Relaxed point defects in BeSiN2 (Pmc21)

Each is one defect in a periodic cell, named by the atoms that it adds and removes. Nearby atoms may have rearranged, and its site needn't be the most stable one. Unless it was free, the lattice is the bulk crystal's, which may come from another functional.

One interstitial Cu atom (Be24CuN48Si24, charge +1), loosely relaxed in r2SCAN:
97
Lattice="0 -9.9244 0 8.5984 -4.9622 0 0 -4.9622 9.3397" pbc="T T T"
Si 4.285 -10.738 0.004
Si 7.157 -10.578 0.125
Be 0.105 -8.299 0.067
Be 5.585 -3.341 0.108
N 1.426 -10.695 1.728
N 4.282 -10.696 1.743
N 2.853 -8.24 1.747
N 1.403 -5.737 1.715
N 4.274 -5.739 1.732
N 7.15 -5.717 1.716
N 2.846 -3.28 1.748
N 5.704 -13.216 1.786
N 8.591 -13.202 1.757
N 7.171 -10.654 1.817
N 5.72 -8.228 1.765
N 8.585 -8.222 1.754
Si 7.15 -14.01 2.33
Be 2.851 -11.552 2.321
Be 5.7 -11.543 2.339
Si 1.432 -9.057 2.329
Si 4.282 -9.05 2.323
Be 0.005 -6.58 2.341
Be 2.843 -6.593 2.312
Be 5.706 -6.573 2.32
Si 1.414 -4.088 2.316
Si 4.264 -4.1 2.338
Be 0 -1.612 2.305
Si 7.158 -9.002 2.371
N 8.593 -16.517 4.065
N 4.275 -14.047 4.065
N 7.155 -14.038 4.056
N 2.852 -11.559 4.08
N 5.711 -11.559 4.086
N 8.595 -11.564 4.077
N 1.421 -9.095 4.067
N 4.275 -9.101 4.06
N 7.16 -9.091 4.095
N 2.839 -6.599 4.067
N 5.716 -6.579 4.092
N 1.416 -4.133 4.062
Si 7.167 -15.685 4.628
Be 5.711 -13.211 4.648
Si 7.157 -10.769 4.625
Si 1.428 -10.741 4.638
Be 5.701 -8.261 4.632
Be 2.853 -8.243 4.647
Be 8.594 -8.237 4.634
Si 4.261 -5.77 4.64
Be 2.848 -13.204 4.653
Be 8.593 -13.205 4.654
Si 4.28 -10.746 4.655
Si 1.419 -5.779 4.652
N 4.132 -15.597 6.346
N 7.32 -15.57 6.335
N 5.706 -8.442 6.336
N 8.575 -18.168 6.426
N 2.835 -13.18 6.43
N 5.716 -13.216 6.421
N 7.169 -10.786 6.378
N 1.451 -10.698 6.392
N 4.266 -10.742 6.405
N 0.009 -8.211 6.427
N 2.855 -8.244 6.423
N 1.396 -5.734 6.4
Be 0.036 -11.5 6.863
Si 7.149 -9.157 6.855
Cu 5.725 -16.53 6.985
Si 1.426 -14.02 6.978
Si 4.269 -14.013 6.975
Si 7.172 -13.989 6.973
Be 2.849 -11.557 6.975
Be 5.701 -11.572 6.97
Si 4.266 -9.092 6.976
Si 1.422 -9.049 6.972
Be 0.007 -6.595 6.975
Be 2.841 -6.583 6.971
Be 7.113 -17.358 8.319
N 1.434 -14.054 8.737
N 4.306 -14.066 8.735
N 7.152 -14.001 8.743
N 1.396 -9.104 8.728
N 4.265 -9.098 8.74
N 7.146 -9.042 8.683
N 8.504 -16.517 8.776
N 2.835 -11.562 8.758
N 5.715 -11.528 8.753
N 8.587 -11.523 8.755
N 2.865 -6.597 8.76
N 5.798 -16.54 8.982
Si 1.435 -15.702 9.325
Be 2.868 -13.214 9.325
Be 5.712 -13.178 9.327
Be 8.591 -13.171 9.324
Si 1.416 -10.738 9.317
Si 4.267 -10.746 9.328
Si 7.15 -10.73 9.319
Be 2.836 -8.25 9.322

One interstitial Cu atom (Be24CuN48Si24, charge +3, atomic moments summing to 1.7 μB), loosely relaxed in r2SCAN:
97
Lattice="0 -9.9244 0 8.5984 -4.9622 0 0 -4.9622 9.3397" pbc="T T T"
Si 7.2 -10.773 -0.001
Si 7.207 -5.775 -0.001
Be 5.881 -8.352 0.078
Be 2.737 -8.33 0.089
Si 4.291 -5.62 0.096
N 1.444 -10.716 1.731
N 4.321 -10.7 1.732
N 7.188 -10.717 1.742
N 1.469 -5.756 1.716
N 7.17 -5.754 1.723
N 0.03 -3.294 1.74
N 5.749 -13.199 1.774
N 0.012 -8.258 1.752
N 2.87 -8.259 1.76
N 5.76 -8.255 1.751
N 4.313 -5.718 1.781
N 2.887 -3.28 1.757
Si 7.182 -14.028 2.323
Be 2.867 -11.558 2.306
Be 5.762 -11.556 2.308
Si 1.431 -9.078 2.334
Si 4.315 -9.057 2.318
Si 7.206 -9.064 2.316
Be 0.028 -6.611 2.31
Be 2.862 -6.603 2.33
Be 5.765 -6.597 2.329
Si 1.457 -4.105 2.316
Be 0.022 -1.648 2.312
Si 4.313 -4.063 2.363
N 7.191 -9.081 4.049
N 4.31 -14.079 4.095
N 7.186 -14.081 4.067
N 0.019 -11.573 4.072
N 2.877 -11.571 4.082
N 1.448 -9.107 4.071
N 4.319 -9.086 4.054
N 0.03 -6.612 4.075
N 2.874 -6.62 4.069
N 5.758 -6.615 4.073
N 1.457 -4.146 4.065
N 5.758 -11.562 4.159
Si 7.19 -15.732 4.64
Be 5.756 -13.268 4.619
Be 2.879 -13.222 4.631
Si 1.436 -10.752 4.629
Si 4.291 -10.725 4.588
Si 7.229 -10.713 4.594
Be 0.014 -8.262 4.644
Be 2.867 -8.255 4.641
Be 5.763 -8.253 4.636
Si 1.456 -5.793 4.638
Si 4.313 -5.836 4.611
Be 0.033 -3.284 4.638
N 7.336 -10.599 6.345
N 7.197 -15.721 6.396
N 5.733 -13.429 6.387
N 0.052 -13.179 6.423
N 2.91 -13.227 6.442
N 1.441 -10.712 6.389
N 4.204 -10.643 6.363
N 0.007 -8.261 6.427
N 5.762 -8.262 6.414
N 2.867 -8.25 6.416
N 4.295 -5.868 6.37
N 1.459 -5.748 6.394
Cu 5.835 -11.603 6.816
Si 4.285 -14.194 6.878
Be 2.819 -11.538 6.885
Be 5.769 -16.55 6.977
Si 7.226 -14.106 6.995
Si 1.442 -14.033 6.989
Be 0.034 -11.57 6.982
Si 1.449 -9.068 6.979
Si 4.312 -8.997 6.989
Si 7.219 -8.997 6.989
Be 0.058 -6.618 6.993
Be 2.86 -6.628 6.984
Be 4.294 -12.458 8.343
N 1.427 -14.076 8.741
N 7.207 -14.086 8.742
N 4.312 -14.041 8.69
N 1.478 -9.121 8.727
N 7.161 -9.114 8.732
N 4.322 -9.044 8.738
N 0.002 -6.616 8.749
N 5.753 -16.51 8.755
N 0.032 -11.581 8.757
N 2.96 -11.577 8.764
N 5.667 -11.594 8.824
N 2.88 -6.585 8.753
Be 5.76 -18.149 9.338
Si 4.317 -15.731 9.336
Be 0.007 -13.226 9.338
Si 1.441 -10.751 9.324
Be 0.041 -8.27 9.327
Be 2.869 -8.224 9.334
Si 1.437 -5.799 9.332

One interstitial Cu atom (Be24CuN48Si24, charge -1), loosely relaxed in r2SCAN:
97
Lattice="0 -9.9244 0 8.5984 -4.9622 0 0 -4.9622 9.3397" pbc="T T T"
Be 5.717 -13.198 0.047
Be 5.697 -8.284 0.026
Be 0.018 -8.236 0.047
Be 0.038 -3.322 0.025
Si 1.475 -10.771 0.059
Si 4.259 -5.809 0.062
N 4.271 -10.711 1.707
N 7.166 -10.738 1.716
N 7.167 -5.775 1.685
N 1.464 -5.749 1.708
N 5.706 -13.241 1.766
N 1.463 -10.718 1.79
N 0.03 -8.279 1.765
N 2.872 -8.259 1.776
N 5.725 -8.285 1.769
N 4.272 -5.755 1.792
N 0.01 -3.322 1.768
N 2.863 -3.296 1.776
Be 5.671 -11.589 2.243
Be 0.064 -6.628 2.242
Si 7.167 -14.069 2.268
Be 2.871 -11.574 2.345
Si 4.299 -9.085 2.336
Si 7.167 -9.082 2.294
Be 2.863 -6.613 2.346
Be 5.752 -6.608 2.294
Be 8.582 -6.608 2.293
Si 1.435 -4.123 2.334
Si 1.446 -9.075 2.353
Si 4.288 -4.113 2.353
N 5.616 -11.601 3.896
N 0.119 -6.639 3.894
N 7.167 -14.112 4.029
N 7.167 -9.13 4.022
N 4.288 -14.095 4.091
N -0.001 -11.6 4.098
N 2.853 -11.594 4.114
N 1.446 -9.131 4.091
N 4.297 -9.128 4.085
N 2.881 -6.632 4.113
N 5.737 -6.637 4.099
N 1.438 -4.166 4.084
Si 7.167 -10.853 4.407
Si 7.168 -15.74 4.64
Be 5.738 -13.225 4.6
Be 8.594 -13.222 4.597
Si 4.306 -10.787 4.641
Si 1.429 -5.825 4.64
Be 2.86 -13.244 4.67
Si 1.426 -10.779 4.661
Be 2.875 -8.281 4.67
Be 5.758 -8.304 4.661
Be 8.577 -8.305 4.661
Si 4.309 -5.818 4.661
Cu 7.16 -12.014 6.085
N 8.587 -18.206 6.448
N 4.293 -15.709 6.413
N 7.168 -15.728 6.404
N 5.709 -13.307 6.438
N 2.853 -13.243 6.442
N 1.442 -10.745 6.413
N 4.3 -10.737 6.412
N 0.027 -8.334 6.445
N 2.882 -8.28 6.442
N 5.747 -8.28 6.448
N 1.435 -5.776 6.411
Be 5.72 -16.549 6.989
Si 1.419 -14.056 7.01
Si 4.279 -14.064 6.999
Si 7.166 -14.122 7.038
Be 0.015 -11.588 6.989
Be 2.862 -11.591 6.999
Si 1.456 -9.102 6.999
Si 4.315 -9.092 7.011
Be 2.875 -6.628 6.998
Be 5.588 -11.483 7.248
Si 7.166 -8.996 7.175
Be 0.151 -6.543 7.24
N 7.16 -10.658 7.361
N 4.278 -14.082 8.741
N 1.458 -9.12 8.74
N 5.72 -16.52 8.762
N 1.432 -14.098 8.76
N 7.166 -14.09 8.763
N 0.015 -11.558 8.761
N 2.851 -11.585 8.771
N 4.303 -9.136 8.76
N 2.883 -6.624 8.771
N 5.621 -11.641 8.918
N 7.167 -8.907 8.93
N 0.112 -6.679 8.913
Si 7.166 -10.723 9.163
Si 4.294 -15.716 9.317
Si 7.167 -15.741 9.329
Be 2.861 -13.231 9.336
Si 1.44 -10.752 9.319
Be 2.875 -8.269 9.337

One interstitial Cu atom (Be24CuN48Si24, charge -3), loosely relaxed in r2SCAN:
97
Lattice="0 -9.9244 0 8.5984 -4.9622 0 0 -4.9622 9.3397" pbc="T T T"
Be 0.011 -8.285 0.025
Be 5.748 -8.309 0.011
Si 1.451 -5.778 0.012
Si 4.302 -5.814 0.001
Be 2.883 -3.312 0.016
Be 5.727 -3.328 0.018
Si 7.162 -10.85 0.126
Be 0.024 -3.353 0.075
N 1.435 -10.751 1.73
N 4.285 -10.708 1.726
N 4.299 -5.785 1.747
N 7.165 -5.794 1.719
N 5.73 -13.255 1.776
N 7.152 -10.795 1.834
N 0.004 -8.296 1.771
N 2.871 -8.269 1.753
N 5.728 -8.28 1.809
N 1.46 -5.762 1.752
N 0.002 -3.325 1.83
N 2.875 -3.304 1.784
Si 7.166 -14.08 2.342
Be 2.876 -11.583 2.332
Be 5.702 -11.574 2.341
Si 1.446 -9.107 2.307
Be 0.021 -6.6 2.321
Be 2.861 -6.624 2.35
Be 5.737 -6.633 2.346
Be 8.59 -6.633 2.348
Si 4.293 -4.14 2.327
Si 4.293 -9.078 2.36
Si 7.159 -9.121 2.392
Si 1.444 -4.126 2.372
N 4.253 -14.117 4.045
N 5.641 -11.504 4.002
N 1.474 -9.161 4.015
N 0.051 -6.505 3.953
N 8.59 -16.556 4.101
N 7.163 -14.137 4.051
N 2.862 -11.583 4.083
N 7.148 -9.16 4.13
N 4.271 -9.098 4.096
N 2.867 -6.625 4.121
N 5.725 -6.63 4.107
N 1.446 -4.152 4.109
Be 0.145 -8.141 4.529
Be 5.566 -13.119 4.609
Si 7.159 -15.739 4.707
Be 2.85 -13.221 4.685
Si 7.154 -10.923 4.708
Si 1.43 -10.778 4.657
Si 4.269 -10.746 4.681
Be 2.833 -8.264 4.736
Be 5.73 -8.291 4.685
Be 8.583 -8.296 4.681
Si 1.43 -5.824 4.709
Si 4.301 -5.81 4.677
Cu 7.174 -12.855 6.066
N 0.473 -7.84 6.059
N 5.328 -12.945 6.208
N 7.144 -15.875 6.433
N 4.308 -15.652 6.42
N 1.469 -10.752 6.369
N 4.251 -10.638 6.423
N 1.498 -5.646 6.447
N 8.591 -18.179 6.463
N 2.806 -13.178 6.457
N 7.156 -10.635 6.469
N 2.862 -8.25 6.491
N 5.702 -8.249 6.467
Be 5.721 -16.541 7.004
Si 1.423 -13.978 7.027
Si 4.277 -13.978 6.962
Be 0.028 -11.556 7
Be 2.857 -11.537 6.969
Be 5.616 -11.516 7.003
Si 1.215 -9.087 7.036
Si 4.256 -9.033 7.026
Si 7.148 -9.022 7.023
Be 2.858 -6.617 6.995
Be 0.11 -6.521 6.981
Si 7.596 -14.399 7.359
N 4.31 -14.072 8.729
N 5.729 -16.567 8.812
N 1.434 -14.08 8.779
N 0.015 -11.603 8.836
N 2.87 -11.576 8.773
N 5.725 -11.595 8.774
N 1.506 -9.091 8.845
N 4.319 -9.127 8.784
N 7.17 -9.11 8.781
N 0.016 -6.638 8.772
N 2.878 -6.609 8.779
N 7.148 -14.176 9.039
Si 4.304 -15.712 9.323
Be 2.879 -13.224 9.328
Si 7.17 -10.784 9.308
Si 1.44 -5.817 9.329

One interstitial Cu atom (Be24CuN48Si24, charge -2, atomic moments summing to 0.6 μB), loosely relaxed in r2SCAN:
97
Lattice="0 -9.9244 0 8.5984 -4.9622 0 0 -4.9622 9.3397" pbc="T T T"
Be 0.004 -8.287 0.02
Be 5.727 -8.304 0.003
Si 1.446 -5.783 0.016
Si 4.296 -5.813 0.004
Be 2.88 -3.313 0.014
Be 5.723 -3.332 0.013
Si 7.147 -10.847 0.123
Be 0.024 -3.34 0.058
N 1.432 -10.746 1.731
N 4.291 -10.714 1.741
N 4.294 -5.779 1.75
N 7.162 -5.782 1.727
N 5.728 -13.248 1.781
N 8.597 -13.249 1.776
N 7.148 -10.773 1.832
N 2.868 -8.267 1.755
N 5.72 -8.269 1.793
N 1.446 -5.762 1.759
N 0.001 -3.313 1.811
N 2.872 -3.303 1.783
Si 7.162 -14.066 2.347
Be 2.874 -11.582 2.332
Si 1.444 -9.102 2.304
Be 0.012 -6.599 2.33
Be 2.857 -6.622 2.349
Be 5.728 -6.622 2.342
Be 8.591 -6.621 2.341
Si 4.288 -4.135 2.329
Be 5.706 -11.579 2.353
Si 4.29 -9.076 2.352
Si 7.155 -9.091 2.355
Si 1.44 -4.122 2.363
N 1.476 -9.155 4.017
N 0.012 -6.516 3.992
N 8.59 -16.541 4.098
N 4.251 -14.109 4.055
N 7.154 -14.106 4.072
N 2.871 -11.583 4.083
N 5.683 -11.529 4.053
N 4.284 -9.104 4.092
N 7.146 -9.108 4.099
N 2.856 -6.624 4.12
N 5.719 -6.617 4.104
N 1.434 -4.149 4.103
Be 0.168 -8.164 4.541
Be 5.576 -13.174 4.63
Si 7.154 -15.729 4.697
Be 2.846 -13.224 4.682
Si 1.438 -10.774 4.656
Si 7.154 -10.788 4.655
Si 4.277 -10.745 4.681
Be 2.841 -8.267 4.732
Be 5.719 -8.267 4.681
Be 8.592 -8.27 4.674
Si 1.425 -5.815 4.709
Si 4.29 -5.81 4.681
Cu 7.204 -12.84 6.121
N 0.481 -7.856 6.082
N 5.393 -13.021 6.275
N 7.131 -15.858 6.426
N 4.299 -15.67 6.424
N 1.474 -10.759 6.37
N 4.262 -10.661 6.421
N 7.162 -10.657 6.413
N 1.501 -5.645 6.444
N 8.588 -18.183 6.455
N 2.819 -13.184 6.455
N 2.873 -8.266 6.487
N 5.709 -8.261 6.458
Be 5.711 -16.55 7.007
Si 1.428 -13.976 7.028
Si 4.269 -14.005 6.982
Be 0.035 -11.577 6.993
Be 2.861 -11.547 6.975
Be 5.601 -11.539 7.01
Si 1.251 -9.093 7.034
Si 4.266 -9.049 7.027
Si 7.15 -9.042 7.012
Be 2.864 -6.626 6.998
Be 0.143 -6.518 6.984
Si 7.635 -14.446 7.353
N 4.294 -14.083 8.743
N 5.723 -16.572 8.812
N 1.428 -14.077 8.778
N 0.004 -11.598 8.831
N 2.865 -11.579 8.776
N 5.722 -11.594 8.773
N 1.499 -9.096 8.839
N 4.317 -9.13 8.782
N 7.167 -9.124 8.765
N 0.012 -6.635 8.764
N 2.873 -6.615 8.782
N 7.125 -14.17 8.995
Si 4.297 -15.722 9.334
Be 2.872 -13.227 9.333
Si 7.166 -10.786 9.316
Si 1.438 -5.814 9.33

One interstitial Cu atom (Be24CuN48Si24, atomic moments summing to 0.7 μB), loosely relaxed in r2SCAN:
97
Lattice="0 -9.9244 0 8.5984 -4.9622 0 0 -4.9622 9.3397" pbc="T T T"
Si 7.157 -10.591 0.119
Be 0.096 -8.313 0.075
Be 5.595 -3.346 0.116
N 1.426 -10.697 1.725
N 4.278 -10.702 1.742
N 2.849 -8.243 1.741
N 8.59 -8.229 1.748
N 1.409 -5.743 1.716
N 4.274 -5.741 1.726
N 7.151 -5.739 1.738
N 2.85 -3.282 1.742
N 5.704 -13.219 1.795
N 8.595 -13.205 1.768
N 7.175 -10.657 1.815
N 5.718 -8.235 1.759
Si 7.15 -14.02 2.329
Be 2.85 -11.552 2.321
Be 5.707 -11.54 2.345
Si 1.432 -9.062 2.334
Si 4.278 -9.057 2.313
Be 2.844 -6.595 2.31
Be 5.708 -6.578 2.322
Si 1.421 -4.095 2.308
Si 4.267 -4.103 2.336
Be 0 -1.617 2.31
Si 7.16 -9.007 2.365
Be 0 -6.579 2.351
N 4.26 -9.107 4.04
N 1.433 -4.143 4.045
N 8.594 -16.516 4.056
N 4.28 -14.044 4.062
N 7.154 -14.033 4.052
N 2.847 -11.559 4.081
N 8.586 -11.551 4.09
N 5.719 -11.543 4.099
N 1.416 -9.094 4.071
N 7.164 -9.077 4.08
N 2.843 -6.602 4.063
N 5.714 -6.575 4.078
Si 7.166 -15.683 4.626
Be 5.718 -13.201 4.649
Si 1.419 -10.743 4.649
Be 5.689 -8.265 4.613
Be 2.852 -8.246 4.646
Si 4.266 -5.77 4.641
Be 0.016 -3.28 4.623
Be 2.853 -13.205 4.653
Be 8.584 -13.196 4.66
Si 4.276 -10.744 4.66
Si 7.156 -10.731 4.668
Si 1.423 -5.782 4.654
N 4.122 -15.586 6.338
N 7.32 -15.554 6.316
N 0.059 -13.223 6.349
N 5.649 -8.462 6.263
N 2.853 -13.179 6.428
N 5.723 -13.199 6.423
N 4.249 -10.751 6.409
N 1.435 -10.701 6.397
N 7.172 -10.695 6.412
N 0.001 -8.195 6.434
N 2.839 -8.248 6.42
N 1.408 -5.747 6.399
Be 8.585 -16.518 6.881
Si 7.146 -8.988 6.905
Cu 5.708 -16.538 6.991
Si 1.442 -14.027 6.959
Si 4.282 -14.01 6.972
Si 7.17 -13.992 6.966
Be 2.839 -11.56 6.974
Be 5.721 -11.536 6.972
Be 8.586 -11.524 6.978
Si 1.408 -9.051 6.972
Si 4.26 -9.093 6.96
Be 2.843 -6.588 6.966
Be 7.118 -17.394 8.347
N 1.436 -14.059 8.728
N 4.306 -14.071 8.734
N 7.153 -14.009 8.741
N 1.397 -9.108 8.729
N 4.268 -9.101 8.732
N 8.514 -16.521 8.791
N 2.834 -11.566 8.759
N 5.715 -11.536 8.76
N 8.588 -11.531 8.763
N 7.153 -9.072 8.769
N 2.866 -6.601 8.758
N 5.793 -16.545 9.003
Si 4.293 -15.71 9.337
Be 2.865 -13.22 9.316
Be 5.712 -13.185 9.322
Be 8.593 -13.178 9.32
Si 1.411 -10.747 9.315
Si 4.269 -10.747 9.321
Si 7.151 -10.739 9.334
Be 2.841 -8.253 9.314
Si 1.436 -5.78 9.319

One interstitial Cu atom (Be24CuN48Si24, charge +2, atomic moments summing to 0.8 μB), loosely relaxed in r2SCAN:
97
Lattice="0 -9.9244 0 8.5984 -4.9622 0 0 -4.9622 9.3397" pbc="T T T"
Si 7.186 -5.784 0.01
Be 2.75 -8.324 0.075
Be 5.883 -8.328 0.105
Si 4.303 -5.63 0.127
N 1.443 -10.715 1.725
N 4.318 -10.699 1.718
N 7.193 -10.716 1.728
N 0.016 -8.257 1.745
N 1.468 -5.755 1.712
N 7.18 -5.751 1.739
N 0.026 -3.295 1.74
N 5.748 -13.206 1.763
N 2.875 -8.258 1.758
N 5.762 -8.267 1.775
N 4.3 -5.711 1.813
N 2.885 -3.277 1.753
Si 7.185 -14.026 2.321
Be 2.868 -11.556 2.302
Be 5.763 -11.555 2.31
Si 1.434 -9.076 2.328
Si 4.317 -9.064 2.325
Si 7.205 -9.072 2.325
Be 0.027 -6.61 2.304
Be 2.862 -6.6 2.338
Be 5.765 -6.599 2.336
Si 1.455 -4.104 2.313
Be 0.02 -1.645 2.316
Si 4.311 -4.057 2.368
N 4.309 -14.073 4.095
N 7.188 -14.08 4.06
N 0.02 -11.576 4.076
N 2.878 -11.572 4.072
N 5.757 -11.564 4.095
N 1.448 -9.11 4.067
N 4.314 -9.095 4.057
N 7.194 -9.093 4.053
N 0.03 -6.616 4.064
N 2.872 -6.621 4.076
N 5.757 -6.615 4.081
N 1.456 -4.15 4.061
Si 7.19 -15.728 4.643
Be 2.877 -13.221 4.63
Be 5.762 -13.248 4.619
Si 1.441 -10.756 4.63
Si 4.308 -10.742 4.595
Si 7.214 -10.736 4.604
Be 0.014 -8.261 4.641
Be 2.873 -8.262 4.644
Be 5.762 -8.262 4.639
Si 1.451 -5.796 4.643
Si 4.312 -5.829 4.617
Be 0.028 -3.293 4.642
N 7.325 -10.623 6.33
N 4.297 -15.777 6.373
N 7.198 -15.719 6.396
N 5.737 -13.399 6.351
N 0.043 -13.187 6.424
N 2.901 -13.226 6.432
N 1.44 -10.715 6.388
N 4.215 -10.661 6.352
N 0.009 -8.261 6.424
N 2.871 -8.252 6.418
N 5.759 -8.265 6.417
N 1.465 -5.753 6.396
Si 4.302 -14.164 6.863
Cu 5.812 -11.569 6.918
Be 2.832 -11.536 6.875
Be 5.765 -16.55 6.972
Si 7.207 -14.09 6.976
Si 1.442 -14.037 6.981
Be 0.031 -11.572 6.976
Si 1.449 -9.07 6.974
Si 4.312 -9.024 6.982
Si 7.211 -9.031 6.977
Be 0.046 -6.608 6.979
Be 2.865 -6.623 6.978
Be 4.337 -12.434 8.348
N 1.43 -14.075 8.735
N 7.2 -14.076 8.733
N 4.317 -14.032 8.683
N 1.474 -9.12 8.724
N 4.321 -9.058 8.74
N 7.161 -9.119 8.729
N 5.753 -16.509 8.751
N 0.035 -11.58 8.752
N 2.966 -11.577 8.768
N 8.593 -11.576 8.751
N 2.878 -6.583 8.751
N 5.659 -11.592 8.936
Be 5.759 -18.154 9.331
Si 4.317 -15.72 9.323
Si 7.201 -15.727 9.326
Be 0.003 -13.23 9.328
Si 1.449 -10.753 9.317
Be 0.035 -8.268 9.321
Be 2.874 -8.227 9.326
Si 1.432 -5.798 9.325
